Relaxed structures: Cmce P(010) on Aem2 Bi2TeO5(100)

6 cells of P(010) on 2 of Bi2TeO5(100), with [10-1] along [001]; the film is strained by +3.9% and −1.7% in the plane and +0.1% along its normal. The learned potential PET-MAD placed the film on the substrate, for up to three pairs of terminations. DFT then relaxed up to 6 Å on each side of the interface, with the rest of the substrate held and the rest of the film rigid, and the same atoms of each slab alone.

The interface (Bi32O80P120Te16), relaxed in r2SCAN+rVV10:
248
Lattice="5.4944 0 0 0 16.4394 0 0 0 61.44" pbc="T T F"
O 1.599 2.393 6.959
O 1.614 5.812 6.961
O 4.346 10.613 6.959
O 4.361 14.032 6.961
Bi 0.242 4.11 7.542
Bi 2.99 12.329 7.542
Te 2.973 1.324 7.656
Te 2.977 6.899 7.654
Te 0.226 9.543 7.656
Te 0.23 15.119 7.654
O 4.063 2.601 8.497
O 4.079 5.635 8.5
O 1.316 10.82 8.497
O 1.332 13.855 8.5
O 2.122 0.672 9.187
O 2.12 7.555 9.181
O 4.869 8.892 9.187
O 4.867 15.774 9.181
O 0.898 4.103 9.48
O 3.645 12.323 9.48
Bi 2.832 4.109 10.519
Bi 0.085 12.329 10.519
Bi 0.23 1.394 10.644
Bi 0.229 6.827 10.645
Bi 2.977 9.614 10.644
Bi 2.976 15.047 10.645
O 1.771 2.643 11.696
O 1.771 5.577 11.696
O 4.518 10.863 11.696
O 4.518 13.796 11.696
O 1.351 0 11.906
O 4.098 0 11.906
O 1.351 8.22 11.906
O 4.098 8.22 11.906
O 4.518 2.643 12.115
O 4.518 5.577 12.115
O 1.771 10.863 12.115
O 1.771 13.796 12.115
Bi 2.979 1.397 13.168
Bi 2.979 6.823 13.168
Bi 0.232 9.617 13.168
Bi 0.232 15.043 13.168
Bi 0.078 4.11 13.294
Bi 2.825 12.329 13.294
O 3.633 4.11 14.315
O 0.886 12.329 14.315
O 4.872 0.735 14.637
O 4.872 7.485 14.637
O 2.125 8.954 14.637
O 2.125 15.705 14.637
O 1.323 2.611 15.317
O 1.323 5.608 15.317
O 4.07 10.831 15.317
O 4.07 13.828 15.317
Te 0.278 1.31 16.161
Bi 2.903 4.11 16.244
Te 0.278 6.91 16.161
Te 3.025 9.53 16.161
Bi 0.156 12.329 16.244
Te 3.025 15.129 16.161
O 4.426 2.386 16.909
O 4.426 5.833 16.909
O 1.679 10.606 16.909
O 1.679 14.053 16.909
O 1.679 2.386 18.423
O 1.679 5.833 18.423
O 4.426 10.606 18.423
O 4.426 14.053 18.423
Bi 0.156 4.11 19.089
Bi 2.903 12.329 19.089
Te 3.025 1.31 19.171
Te 3.025 6.91 19.171
Te 0.278 9.53 19.171
Te 0.278 15.129 19.171
O 4.07 2.611 20.015
O 4.07 5.608 20.015
O 1.323 10.831 20.015
O 1.323 13.828 20.015
O 2.125 0.735 20.695
O 2.125 7.485 20.695
O 4.872 8.954 20.695
O 4.872 15.705 20.695
O 0.886 4.11 21.018
O 3.633 12.329 21.018
Bi 2.825 4.11 22.038
Bi 0.078 12.329 22.038
Bi 0.232 1.397 22.164
Bi 0.232 6.823 22.164
Bi 2.979 9.617 22.164
Bi 2.979 15.043 22.164
O 1.771 2.643 23.217
O 1.771 5.577 23.217
O 4.518 10.863 23.217
O 4.518 13.796 23.217
O 1.351 0 23.427
O 4.098 0 23.427
O 1.351 8.22 23.427
O 4.098 8.22 23.427
O 4.456 5.541 23.547
O 1.715 10.879 23.567
O 1.769 13.771 23.629
O 4.542 2.663 23.666
Bi 2.969 1.412 24.677
Bi 2.97 6.835 24.674
Bi 0.246 9.617 24.652
Bi 0.219 15.055 24.675
Bi 5.473 4.185 24.847
Bi 2.765 12.291 24.813
O 3.489 4.12 25.773
O 2.551 9.165 25.756
O 0.787 12.17 25.765
O 5.276 6.981 25.91
O 4.988 0.701 26.037
O 2.23 15.688 26.073
O 4.27 13.914 26.834
O 1.296 2.671 26.881
O 3.687 11.183 27.237
Te 0.244 1.32 27.621
O 2.026 6.417 27.552
Te 2.846 9.54 27.561
Te 3.058 15.105 27.632
Te 0.209 6.834 27.73
Bi 0.188 12.273 27.728
Bi 3.055 4.127 27.787
O 5.081 5.093 28.041
O 1.121 10.117 27.979
O 4.231 2.253 28.236
O 1.759 13.917 28.232
P 2.524 0.564 31.119
P 4.655 1.113 31.127
P 4.346 3.323 31.128
P 0.992 3.85 31.076
P 0.734 6.058 31.118
P 2.873 6.578 31.106
P 2.564 8.78 31.125
P 4.698 9.319 31.12
P 4.388 11.519 31.131
P 1.025 12.066 31.147
P 0.696 14.269 31.131
P 2.832 14.805 31.158
P 5.261 0.581 33.225
P 1.899 1.125 33.207
P 1.612 3.329 33.181
P 3.755 3.841 33.23
P 3.475 6.048 33.212
P 0.118 6.573 33.221
P 5.31 8.777 33.22
P 1.946 9.316 33.225
P 1.637 11.52 33.242
P 3.768 12.061 33.23
P 3.453 14.265 33.249
P 0.091 14.815 33.231
P 3.441 1.951 36.483
P 0.073 2.488 36.473
P 5.273 4.691 36.483
P 1.905 5.228 36.473
P 1.61 7.431 36.483
P 3.736 7.968 36.473
P 3.441 10.171 36.483
P 0.073 10.707 36.473
P 5.273 12.911 36.483
P 1.905 13.447 36.473
P 1.61 15.65 36.483
P 3.736 16.187 36.473
P 0.697 1.952 38.57
P 2.822 2.491 38.58
P 2.528 4.692 38.57
P 4.653 5.231 38.58
P 4.36 7.432 38.57
P 0.99 7.971 38.58
P 0.697 10.172 38.57
P 2.822 10.71 38.58
P 2.528 12.912 38.57
P 4.653 13.45 38.58
P 4.36 15.652 38.57
P 0.99 16.19 38.58
P 2.526 0.581 41.817
P 4.652 1.118 41.807
P 4.357 3.321 41.817
P 0.989 3.858 41.807
P 0.694 6.061 41.817
P 2.821 6.598 41.807
P 2.526 8.801 41.817
P 4.652 9.337 41.807
P 4.357 11.541 41.817
P 0.989 12.077 41.807
P 0.694 14.28 41.817
P 2.821 14.817 41.807
P 5.276 0.582 43.904
P 1.906 1.121 43.914
P 1.613 3.322 43.904
P 3.738 3.861 43.914
P 3.444 6.062 43.904
P 0.075 6.601 43.914
P 5.276 8.802 43.904
P 1.906 9.34 43.914
P 1.613 11.542 43.904
P 3.738 12.08 43.914
P 3.444 14.282 43.904
P 0.075 14.82 43.914
P 0.073 2.488 47.141
P 1.905 5.228 47.141
P 3.736 7.968 47.141
P 0.073 10.707 47.141
P 1.905 13.447 47.141
P 3.736 16.187 47.141
P 3.441 1.951 47.151
P 5.273 4.691 47.151
P 1.61 7.431 47.151
P 3.441 10.171 47.151
P 5.273 12.911 47.151
P 1.61 15.65 47.151
P 0.697 1.952 49.238
P 2.822 2.491 49.248
P 2.528 4.692 49.238
P 4.653 5.231 49.248
P 4.36 7.432 49.238
P 0.99 7.971 49.248
P 0.697 10.172 49.238
P 2.822 10.71 49.248
P 2.528 12.912 49.238
P 4.653 13.45 49.248
P 4.36 15.652 49.238
P 0.99 16.19 49.248
P 2.485 0.603 52.47
P 4.608 1.144 52.459
P 4.316 3.343 52.47
P 0.946 3.884 52.459
P 0.653 6.083 52.47
P 2.777 6.624 52.459
P 2.485 8.823 52.47
P 4.608 9.364 52.459
P 4.316 11.563 52.47
P 0.946 12.104 52.459
P 0.653 14.303 52.47
P 2.777 14.844 52.459
P 5.235 0.602 54.537
P 1.859 1.15 54.548
P 1.572 3.342 54.537
P 3.691 3.889 54.548
P 3.404 6.082 54.537
P 0.028 6.629 54.548
P 5.235 8.822 54.537
P 1.859 9.369 54.548
P 1.572 11.562 54.537
P 3.691 12.109 54.548
P 3.404 14.302 54.537
P 0.028 14.849 54.548

The strained slab of Cmce P(010) alone (P120), relaxed in r2SCAN+rVV10:
120
Lattice="5.4944 0 0 0 16.4394 0 0 0 38.4" pbc="T T F"
P 2.444 0.633 7.49
P 4.575 1.174 7.484
P 4.276 3.372 7.49
P 0.913 3.914 7.483
P 0.613 6.112 7.489
P 2.743 6.654 7.482
P 2.445 8.852 7.489
P 4.575 9.394 7.483
P 4.276 11.592 7.49
P 0.913 12.134 7.483
P 0.614 14.332 7.49
P 2.744 14.874 7.484
P 5.19 0.634 9.583
P 1.83 1.171 9.591
P 1.527 3.375 9.582
P 3.662 3.91 9.59
P 3.358 6.115 9.581
P 5.493 6.65 9.588
P 5.19 8.854 9.581
P 1.831 9.389 9.589
P 1.528 11.594 9.582
P 3.662 12.13 9.59
P 3.359 14.334 9.582
P 0 14.87 9.59
P 3.465 1.943 12.822
P 0.097 2.48 12.812
P 5.296 4.683 12.822
P 1.928 5.22 12.812
P 1.633 7.423 12.822
P 3.76 7.959 12.812
P 3.465 10.162 12.822
P 0.097 10.699 12.812
P 5.296 12.902 12.822
P 1.928 13.439 12.812
P 1.633 15.642 12.822
P 3.76 16.179 12.812
P 0.72 1.944 14.909
P 2.845 2.483 14.92
P 2.551 4.684 14.909
P 4.676 5.223 14.92
P 4.383 7.424 14.909
P 1.014 7.962 14.92
P 0.72 10.164 14.909
P 2.845 10.702 14.92
P 2.551 12.904 14.909
P 4.676 13.442 14.92
P 4.383 15.644 14.909
P 1.014 16.182 14.92
P 4.675 1.11 18.146
P 1.012 3.85 18.146
P 2.844 6.59 18.146
P 4.675 9.329 18.146
P 1.012 12.069 18.146
P 2.844 14.809 18.146
P 2.549 0.573 18.156
P 4.38 3.313 18.156
P 0.717 6.053 18.156
P 2.549 8.793 18.156
P 4.38 11.532 18.156
P 0.717 14.272 18.156
P 5.299 0.574 20.243
P 1.636 3.314 20.243
P 3.467 6.054 20.243
P 5.299 8.794 20.243
P 1.636 11.534 20.243
P 3.467 14.274 20.243
P 1.929 1.113 20.253
P 3.761 3.853 20.253
P 0.098 6.592 20.253
P 1.929 9.332 20.253
P 3.761 12.072 20.253
P 0.098 14.812 20.253
P 3.465 1.943 23.49
P 0.097 2.48 23.48
P 5.296 4.683 23.49
P 1.928 5.22 23.48
P 1.633 7.423 23.49
P 3.76 7.959 23.48
P 3.465 10.162 23.49
P 0.097 10.699 23.48
P 5.296 12.902 23.49
P 1.928 13.439 23.48
P 1.633 15.642 23.49
P 3.76 16.179 23.48
P 0.72 1.944 25.577
P 2.845 2.483 25.587
P 2.551 4.684 25.577
P 4.676 5.223 25.587
P 4.383 7.424 25.577
P 1.014 7.962 25.587
P 0.72 10.164 25.577
P 2.845 10.702 25.587
P 2.551 12.904 25.577
P 4.676 13.442 25.587
P 4.383 15.644 25.577
P 1.014 16.182 25.587
P 2.508 0.595 28.809
P 4.631 1.136 28.799
P 4.34 3.335 28.809
P 0.969 3.876 28.799
P 0.677 6.075 28.809
P 2.8 6.616 28.799
P 2.508 8.815 28.809
P 4.631 9.356 28.799
P 4.34 11.555 28.809
P 0.969 12.096 28.799
P 0.677 14.294 28.809
P 2.8 14.835 28.799
P 5.258 0.594 30.876
P 1.883 1.141 30.887
P 1.595 3.334 30.876
P 3.714 3.881 30.887
P 3.427 6.074 30.876
P 0.051 6.621 30.887
P 5.258 8.814 30.876
P 1.883 9.361 30.887
P 1.595 11.554 30.876
P 3.714 12.101 30.887
P 3.427 14.293 30.876
P 0.051 14.841 30.887
